Relaxed surfaces of Ba4ScRuNi2O12 (R3m)

Miller indices refer to the conventional cell with roughly a = 5.7 Å, c = 28.3 Å. A slab's termination, or an adsorbate's site, needn't be the most stable one. Unless it was free, the lattice is the bulk crystal's, which may come from another functional.

A (01-12) slab (24 Ba, 12 Ni, 72 O, 6 Ru and 6 Sc atoms), relaxed in r2SCAN+U with the first 40 atoms held:
120
Lattice="9.9792 0 0 0 11.4516 0 0 0 29.0978" pbc="T T F"
O 7.35 0 12.627
Ba 7.314 2.863 12.579
O 7.35 5.726 12.627
Ba 7.314 8.589 12.579
Ba 4.372 0 13.298
O 4.584 2.863 13.283
Ba 4.372 5.726 13.298
O 4.584 8.589 13.283
Ba 1.718 2.863 14.118
Ba 1.718 8.589 14.118
O 9.287 1.271 14.245
O 9.287 4.455 14.245
O 9.287 6.997 14.245
O 9.287 10.18 14.245
O 1.786 0 14.381
O 1.786 5.726 14.381
Ru 7.756 0 14.486
Ru 7.756 5.726 14.486
O 6.545 1.403 14.919
O 6.545 4.323 14.919
O 6.545 7.128 14.919
O 6.545 10.049 14.919
Ni 0.194 0 15.334
Sc 5.01 2.863 15.273
Ni 0.194 5.726 15.334
Sc 5.01 8.589 15.273
O 3.721 1.359 15.741
O 3.721 4.367 15.741
O 3.721 7.085 15.741
O 3.721 10.093 15.741
Ni 2.496 0 16.143
Ni 2.496 5.726 16.143
O 8.558 0 16.323
O 8.558 5.726 16.323
O 1.077 1.236 16.401
O 1.077 4.49 16.401
O 1.077 6.962 16.401
O 1.077 10.216 16.401
Ba 8.558 2.863 16.519
Ba 8.558 8.589 16.519
O 8.769 2.863 7.951
O 8.769 8.588 7.951
Ba 8.92 5.724 8.108
Ba 8.92 11.45 8.108
O 6.283 5.724 8.601
O 6.283 11.45 8.601
Ba 6.129 2.862 8.807
Ba 6.13 8.588 8.807
O 0.928 1.564 9.481
O 0.929 4.16 9.48
O 0.928 7.29 9.481
O 0.929 9.885 9.48
Ba 3.351 -0.001 9.568
O 3.487 2.862 9.639
Ba 3.351 5.725 9.568
O 3.487 8.588 9.64
Ru 9.423 2.861 9.72
Ru 9.423 8.587 9.72
O 8.195 1.458 10.23
O 8.196 4.265 10.231
O 8.195 7.184 10.229
O 8.196 9.991 10.231
Sc 6.667 -0.001 10.594
Ni 1.849 2.862 10.558
Sc 6.667 5.725 10.594
Ni 1.849 8.588 10.558
O 5.36 1.511 11.032
O 5.36 4.214 11.032
O 5.36 7.237 11.032
O 5.36 9.94 11.032
Ni 4.139 2.862 11.437
Ni 4.138 8.588 11.437
O 2.719 1.623 11.644
O 0.271 2.862 11.568
O 2.719 4.101 11.643
O 2.719 7.349 11.644
O 0.271 8.588 11.568
O 2.719 9.827 11.643
Ba 0.199 5.725 11.916
Ba 0.199 11.45 11.916
Ba 5.698 0.001 17.313
Ba 5.698 5.727 17.313
O 5.547 2.863 17.388
O 5.547 8.589 17.388
O 2.996 0 17.933
O 2.996 5.726 17.933
Ba 2.706 2.863 17.983
Ba 2.706 8.589 17.983
Ba 0.111 0.001 18.809
O 9.959 2.864 18.768
Ba 0.111 5.726 18.809
O 9.959 8.589 18.768
O 7.501 1.597 18.898
O 7.501 4.131 18.899
O 7.501 7.323 18.898
O 7.501 9.857 18.899
Ru 5.986 2.864 19.305
Ru 5.986 8.59 19.305
O 4.919 1.435 19.709
O 4.92 4.294 19.709
O 4.919 7.161 19.708
O 4.92 10.02 19.709
Sc 3.238 0.001 19.921
Ni 8.505 2.864 19.927
Sc 3.238 5.726 19.921
Ni 8.505 8.59 19.927
O 2.089 1.513 20.282
O 2.09 4.215 20.282
O 2.09 7.238 20.282
O 2.09 9.941 20.282
Ni 0.871 2.864 20.61
Ni 0.871 8.59 20.61
O 9.436 1.636 20.912
O 9.436 4.092 20.912
O 9.436 7.362 20.912
O 9.436 9.818 20.912
O 6.931 2.864 21.004
O 6.931 8.59 21.004
Ba 7.345 0.001 21.142
Ba 7.345 5.727 21.142

A (11-20) slab (32 Ba, 16 Ni, 96 O, 8 Ru and 8 Sc atoms), relaxed in r2SCAN+U:
160
Lattice="9.9174 0 0 -3.3058 18.8314 0 0 0 27.3966" pbc="T T F"
O 5.735 1.094 8.195
O -0.877 10.51 8.195
O 7.367 3.58 8.306
O 0.756 12.996 8.306
O 5.886 6.063 8.356
O 2.29 7.838 8.357
O -0.725 15.479 8.356
O 5.596 17.254 8.357
O 8.269 1.256 9.315
Ru 6.597 2.205 9.277
O 1.657 10.672 9.315
Ru -0.015 11.621 9.277
O 5.143 3.568 9.427
Ba 3.505 5.866 9.377
Ba 0.02 8.097 9.408
O 5.096 8.467 9.406
Sc 3.167 9.165 9.381
O -1.468 12.984 9.427
Ba 6.811 15.282 9.377
Ba 3.326 17.512 9.408
O -1.516 17.883 9.406
Sc 6.473 18.58 9.381
Ba 3.343 1.251 9.496
Ni 6.592 4.829 9.505
O 8.029 6.034 9.536
Ni 6.557 7.284 9.533
Ba 6.649 10.667 9.496
Ni -0.019 14.245 9.505
O 1.418 15.45 9.536
Ni -0.054 16.7 9.533
Ba -0.249 3.778 9.585
Ba 3.057 13.194 9.585
O 0.864 1.435 10.685
O 7.372 3.585 10.75
O 7.476 8.478 10.673
O 4.17 10.851 10.685
O 0.76 13.001 10.75
O 0.864 17.894 10.673
O 5.924 1.361 10.845
O 5.843 5.897 10.836
O -0.688 10.777 10.845
O -0.768 15.312 10.836
O 2.376 3.7 10.886
O 5.682 13.115 10.886
O 0.958 6.104 10.986
O 4.263 15.52 10.986
O 2.497 8.459 11.1
O 5.803 17.874 11.1
O 3.292 1.333 12.187
Ru 1.653 2.325 12.174
O 0.182 3.693 12.212
Ni 1.661 4.889 12.201
O 3.079 6.075 12.235
O 6.598 10.749 12.187
Ru 4.959 11.741 12.174
O 3.488 13.109 12.212
Ni 4.966 14.304 12.201
O 6.385 15.49 12.235
Ba 8.262 1.31 12.272
Ba 5.011 3.738 12.27
Ba 8.235 5.908 12.318
Ni 1.659 7.325 12.292
Ba 4.968 8.142 12.267
O 0.093 8.347 12.282
Sc -1.623 9.412 12.282
Ba 1.65 10.725 12.272
Ba -1.6 13.154 12.27
Ba 1.624 15.323 12.318
Ni 4.965 16.74 12.292
Ba -1.643 17.558 12.267
O 3.399 17.763 12.282
Sc 1.682 18.828 12.282
O 2.394 3.676 13.452
O 0.937 6.032 13.458
O 5.7 13.091 13.452
O 4.243 15.448 13.458
O 0.849 1.289 13.561
O 4.155 10.704 13.561
O 2.415 8.284 13.718
O 7.373 8.284 13.678
O 0.762 17.7 13.678
O 5.72 17.7 13.718
O 5.808 1.289 13.835
O -0.804 10.704 13.835
O 7.353 3.676 13.945
O 5.896 6.032 13.939
O 0.741 13.091 13.945
O -0.716 15.448 13.939
Ba 3.303 1.31 15.125
Ba 0.053 3.738 15.127
Ba 3.277 5.908 15.079
Ni 6.618 7.325 15.105
Ba 0.01 8.142 15.13
O 5.052 8.347 15.115
Sc 3.335 9.412 15.115
Ba 6.609 10.725 15.125
Ba 3.358 13.154 15.127
Ba 6.582 15.323 15.079
Ni 0.007 16.74 15.105
Ba 3.315 17.558 15.13
O -1.56 17.763 15.115
Sc -3.276 18.828 15.115
O 8.251 1.333 15.21
Ru 6.612 2.325 15.222
O 5.14 3.693 15.185
Ni 6.619 4.889 15.196
O 8.038 6.075 15.161
O 1.639 10.749 15.21
Ru 0 11.741 15.222
O -1.471 13.109 15.185
Ni 0.008 14.304 15.196
O 1.427 15.49 15.161
O 7.455 8.459 16.297
O 0.844 17.874 16.297
O 5.916 6.104 16.41
O -0.695 15.52 16.41
O 7.335 3.7 16.511
O 0.724 13.115 16.511
O 0.965 1.361 16.551
O 2.413 3.585 16.647
O 0.885 5.897 16.561
O 4.271 10.777 16.551
O 5.719 13.001 16.647
O 4.19 15.312 16.561
O 5.823 1.435 16.712
O 2.517 8.478 16.724
O -0.789 10.851 16.711
O 5.823 17.894 16.724
Ba 4.71 3.778 17.812
Ba -1.902 13.194 17.812
Ba 8.302 1.252 17.901
Ni 1.634 4.829 17.891
O 3.071 6.034 17.861
Ni 1.599 7.284 17.864
Ba 1.69 10.667 17.901
Ni 4.94 14.245 17.891
O 6.377 15.45 17.861
Ni 4.904 16.7 17.864
O 0.184 3.568 17.97
Ba 8.464 5.866 18.02
Ba 4.979 8.097 17.988
O 0.137 8.467 17.991
Sc 8.125 9.165 18.016
O 3.49 12.984 17.97
Ba 1.852 15.282 18.02
Ba -1.633 17.512 17.988
O 3.443 17.883 17.991
Sc 1.514 18.58 18.016
O 3.31 1.256 18.081
Ru 1.638 2.205 18.119
O 6.616 10.672 18.081
Ru 4.944 11.621 18.119
O 0.927 6.063 19.041
O 7.249 7.838 19.04
O 4.233 15.479 19.041
O 0.637 17.254 19.04
O 2.409 3.58 19.091
O 5.714 12.996 19.091
O 0.776 1.094 19.202
O 4.082 10.51 19.202

A (01-12) slab (24 Ba, 12 Ni, 72 O, 6 Ru and 6 Sc atoms, net moment 2.6 μB), relaxed in r2SCAN+U with the first 44 atoms held:
120
Lattice="9.9792 0 0 0 11.4516 0 0 0 29.8362" pbc="T T F"
Ba 5.671 0 12.579
O 5.708 2.863 12.627
Ba 5.671 5.726 12.579
O 5.708 8.589 12.627
O 2.942 0 13.283
Ba 2.729 2.863 13.298
O 2.942 5.726 13.283
Ba 2.729 8.589 13.298
Ba 0.076 0 14.118
Ba 0.076 5.726 14.118
O 7.645 1.592 14.245
O 7.645 4.134 14.245
O 7.645 7.317 14.245
O 7.645 9.86 14.245
O 0.143 2.863 14.381
O 0.143 8.589 14.381
Ru 6.113 2.863 14.486
Ru 6.113 8.589 14.486
O 4.903 1.46 14.919
O 4.903 4.266 14.919
O 4.903 7.186 14.919
O 4.903 9.991 14.919
Sc 3.367 0 15.273
Ni 8.531 2.863 15.334
Sc 3.367 5.726 15.273
Ni 8.531 8.589 15.334
O 2.079 1.504 15.741
O 2.079 4.222 15.741
O 2.079 7.23 15.741
O 2.079 9.948 15.741
Ni 0.854 2.863 16.143
Ni 0.854 8.589 16.143
O 6.915 2.863 16.323
O 6.915 8.589 16.323
O 9.413 1.627 16.401
O 9.413 4.099 16.401
O 9.413 7.353 16.401
O 9.413 9.825 16.401
Ba 6.915 0 16.519
Ba 6.915 5.726 16.519
O 4.065 0 17.306
Ba 4.028 2.863 17.257
O 4.065 5.726 17.306
Ba 4.028 8.589 17.257
O 7.144 5.892 7.989
O 7.144 11.284 7.99
Ba 7.331 8.591 8.101
O 4.738 8.582 8.603
O 4.136 2.861 8.729
Ba 4.458 0.108 8.771
Ba 4.454 5.621 8.771
O 9.268 7.03 9.504
O 9.268 10.147 9.506
O 9.227 1.235 9.581
Ba 1.665 2.862 9.553
O 9.223 4.492 9.584
Ba 1.696 8.589 9.576
Ru 7.748 0.023 9.681
O 1.825 5.74 9.677
Ru 7.747 5.703 9.679
O 1.826 11.437 9.678
O 6.47 1.341 10.2
O 6.468 4.386 10.196
O 6.611 7.12 10.299
O 6.607 10.055 10.296
Sc 4.992 2.863 10.494
Ni 0.181 5.762 10.605
Sc 5.024 8.589 10.577
Ni 0.181 11.417 10.605
O 3.723 7.081 11.025
O 3.723 10.095 11.024
O 3.716 1.335 11.101
O 3.716 4.39 11.101
Ni 2.488 5.737 11.452
Ni 2.489 11.44 11.452
O 8.571 5.746 11.598
O 8.572 11.433 11.599
O 1.059 1.209 11.688
O 1.058 4.517 11.688
O 1.073 6.997 11.68
O 1.073 10.18 11.681
Ba 8.445 2.862 11.773
Ba 8.533 8.589 11.864
Ba 1.06 0.001 17.933
Ba 1.063 5.725 17.943
O 1.309 2.818 17.955
O 1.309 8.634 17.952
Ba 8.454 2.882 18.777
O 8.356 5.727 18.778
Ba 8.455 8.571 18.778
O 8.43 0.001 18.867
O 5.963 1.292 18.916
O 5.921 4.441 18.89
O 5.921 7.014 18.89
O 5.964 10.162 18.915
Ru 4.492 0.001 19.205
Ru 4.411 5.727 19.226
O 3.28 4.302 19.63
O 3.281 7.152 19.63
O 3.288 1.437 19.756
O 3.288 10.016 19.757
Sc 1.665 2.937 19.868
Ni 6.894 5.727 19.925
Sc 1.665 8.516 19.867
Ni 6.932 0.001 19.976
O 0.454 4.375 20.288
O 0.454 7.079 20.287
O 0.61 1.339 20.585
Ni 9.231 5.727 20.612
O 0.61 10.113 20.584
Ni 9.25 0.001 20.732
O 7.817 4.499 20.92
O 7.817 6.955 20.921
O 5.277 0 21.024
O 7.846 1.228 20.971
O 5.298 5.726 20.976
O 7.846 10.225 20.971
Ba 5.703 2.927 21.057
Ba 5.702 8.527 21.057
Ba 2.376 0 21.7

A (01-15) slab (16 Ba, 8 Ni, 48 O, 4 Ru and 4 Sc atoms, net moment 0.4 μB), relaxed in r2SCAN+U with the first 35 atoms held:
80
Lattice="5.7258 0 0 -2.8629 12.5283 0 0 0 30.707" pbc="T T F"
Sc 0 0.033 12.271
O 1.504 1.403 12.318
O 4.222 1.403 12.318
Ni 2.863 2.689 12.403
O 1.627 4.102 12.694
O 4.099 4.102 12.694
Ba 0 6.464 13.517
O 2.863 6.391 13.699
O 0 9.402 13.852
Ba 2.863 9.418 13.91
Ni 2.863 4.523 14.012
O 2.863 2.69 14.303
O 2.863 12.213 14.275
Ba 0 12.415 14.342
Ba 0 2.655 14.572
O 1.592 4.938 15.353
O 4.134 4.938 15.353
Ru 2.863 6.448 15.702
O -1.46 7.733 15.753
O 1.46 7.733 15.753
Sc 0 9.29 15.997
O -1.504 10.66 16.044
O 1.504 10.66 16.044
Ni 2.863 11.946 16.13
O 1.236 0.831 16.42
O 4.49 0.831 16.42
Ba 2.863 3.193 17.244
O 0 3.12 17.425
Ba 0 6.146 17.637
O 2.863 6.131 17.578
Ni 0 1.252 17.739
O 0 8.942 18.002
O 2.863 11.947 18.029
Ba 2.863 9.144 18.069
Ba 0 11.912 18.299
O 2.864 11.596 7.486
O 1.499 1.572 8.125
O 4.224 1.57 8.124
Ru -0.001 0.643 8.201
Sc 2.863 3.432 8.6
O 1.346 4.587 8.715
O 4.381 4.586 8.715
Ni 0 5.872 8.827
O -1.221 7.299 9.062
O 1.221 7.3 9.062
Ba 2.863 9.413 9.547
O 0 0.19 9.984
O 0 9.736 9.982
Ba 2.863 0.161 10.282
Ni 0 7.802 10.322
O 2.863 2.865 10.523
Ba 0 3.294 10.695
Ba 2.863 5.966 10.817
O 0 6.031 10.865
O -1.301 8.311 11.648
O 1.301 8.311 11.648
Ru 0 9.755 11.957
O -1.391 11.079 12.027
O 1.391 11.079 12.027
O 1.277 1.656 19.098
O 4.434 1.666 19.081
Ru -0.009 3.154 19.473
O 4.313 4.432 19.549
O 1.391 4.444 19.563
Sc 2.86 5.993 19.786
O -1.324 7.368 19.784
O 1.362 7.417 19.813
Ni -0.005 8.718 19.897
O -1.323 10.061 20.068
O 1.215 10.16 20.252
Ba 2.845 12.334 20.829
Ba 2.854 2.535 21.166
O 0.052 12.457 21.225
O -0.015 2.799 21.33
Ni -0.178 10.635 21.509
Ba -0.01 5.876 21.61
O 2.883 5.835 21.76
O -0.051 8.684 21.786
Ba 2.875 8.595 21.869
O -1.583 10.84 22.608

A (10-14) slab (24 Ba, 12 Ni, 72 O, 6 Ru and 6 Sc atoms), relaxed in r2SCAN+U with the first 40 atoms held:
120
Lattice="11.4516 0 0 -5.7258 11.5052 0 0 0 27.331" pbc="T T F"
O 2.863 0.948 11.958
O 8.589 0.948 11.958
Ba 0 0.835 12.139
Ba 5.726 0.835 12.139
O -4.099 10.098 12.566
O -1.627 10.098 12.566
O 1.627 10.098 12.566
O 4.099 10.098 12.566
Ni -2.863 8.717 12.664
Ni 2.863 8.717 12.664
Sc 2.863 2.814 12.77
Sc 8.589 2.814 12.77
O -1.592 7.316 12.751
O 1.592 7.316 12.751
O 4.134 7.316 12.751
O 7.317 7.316 12.751
Ba 0 4.812 13.386
Ba 5.726 4.812 13.386
O 2.863 4.872 13.385
O 8.589 4.872 13.385
O 1.359 2.445 14.09
O 4.367 2.445 14.09
O 7.085 2.445 14.09
O 10.093 2.445 14.09
Ru -2.863 6.621 14.136
Ru 2.863 6.621 14.136
O -2.863 8.581 14.553
O 2.863 8.581 14.553
Ba 0 8.741 14.667
Ba 5.726 8.741 14.667
Ba -2.863 11.464 14.775
Ba 2.863 11.464 14.775
O 0 0.212 14.872
O 5.726 0.212 14.872
Ni 0 2.058 15.32
Ni 5.726 2.058 15.32
O -1.46 6.268 15.373
O 1.46 6.268 15.373
O 4.266 6.268 15.373
O 7.186 6.268 15.373
O -5.161 10.566 7.382
O 0.565 10.566 7.382
Ba -3.096 9.292 8.016
Ba 2.63 9.292 8.016
O -1.154 7.33 8.602
O 4.572 7.329 8.602
Ni -0.011 5.928 8.679
Ni 5.715 5.928 8.679
O 1.155 7.319 8.684
O 6.881 7.319 8.684
O -1.278 4.485 8.791
O 1.26 4.493 8.8
O 4.448 4.485 8.791
O 6.985 4.493 8.8
Sc 0.035 0.035 8.866
Sc 5.761 0.035 8.866
O 0.003 2.043 9.246
O 5.729 2.043 9.246
Ba 2.858 2.132 9.356
Ba 8.584 2.132 9.356
O -1.601 11.063 9.902
O 4.125 11.063 9.902
Ru -0.007 3.805 10.058
Ru 5.718 3.805 10.059
O -4.217 11.085 10.057
O 1.509 11.086 10.057
Ba -2.882 5.913 10.527
Ba 2.843 5.913 10.527
O -0.02 5.635 10.726
O 5.706 5.635 10.726
Ba -0.028 8.525 10.823
Ba 5.698 8.525 10.823
O -2.875 8.868 10.815
O 2.851 8.868 10.815
O -1.402 3.32 11.3
O 1.395 3.328 11.301
O 4.324 3.32 11.3
O 7.121 3.327 11.301
Ni -2.87 10.703 11.25
Ni 2.856 10.703 11.25
O 0 3.791 16.02
O 5.726 3.791 16.02
Ba 2.863 3.686 16.065
Ba 8.589 3.686 16.065
O 1.241 1.459 16.624
O 4.484 1.46 16.624
O 6.967 1.459 16.624
O 10.21 1.46 16.624
Ni 0 0.066 16.728
Ni 5.725 0.066 16.728
O -4.491 10.189 16.807
O -1.237 10.19 16.807
O 1.235 10.189 16.807
O 4.489 10.19 16.807
Sc 0 5.673 16.891
Sc 5.726 5.673 16.891
O -0.002 7.751 17.427
O 5.724 7.751 17.427
Ba -2.863 7.511 17.579
Ba 2.863 7.511 17.579
O -1.462 5.159 18.162
O 1.461 5.157 18.162
O 4.264 5.159 18.162
O 7.187 5.157 18.162
Ru -0.001 9.447 18.292
Ru 5.725 9.447 18.292
Ba 2.862 0.045 18.64
Ba 8.588 0.045 18.64
O -0.001 11.471 18.614
O 5.725 11.471 18.614
Ba 0 2.807 18.671
Ba 5.726 2.807 18.671
Ni 2.863 4.366 19.077
Ni 8.589 4.366 19.077
O 2.865 2.58 19.271
O 8.591 2.58 19.271
O -4.284 9.189 19.254
O -1.446 9.19 19.252
O 1.442 9.189 19.254
O 4.28 9.19 19.252
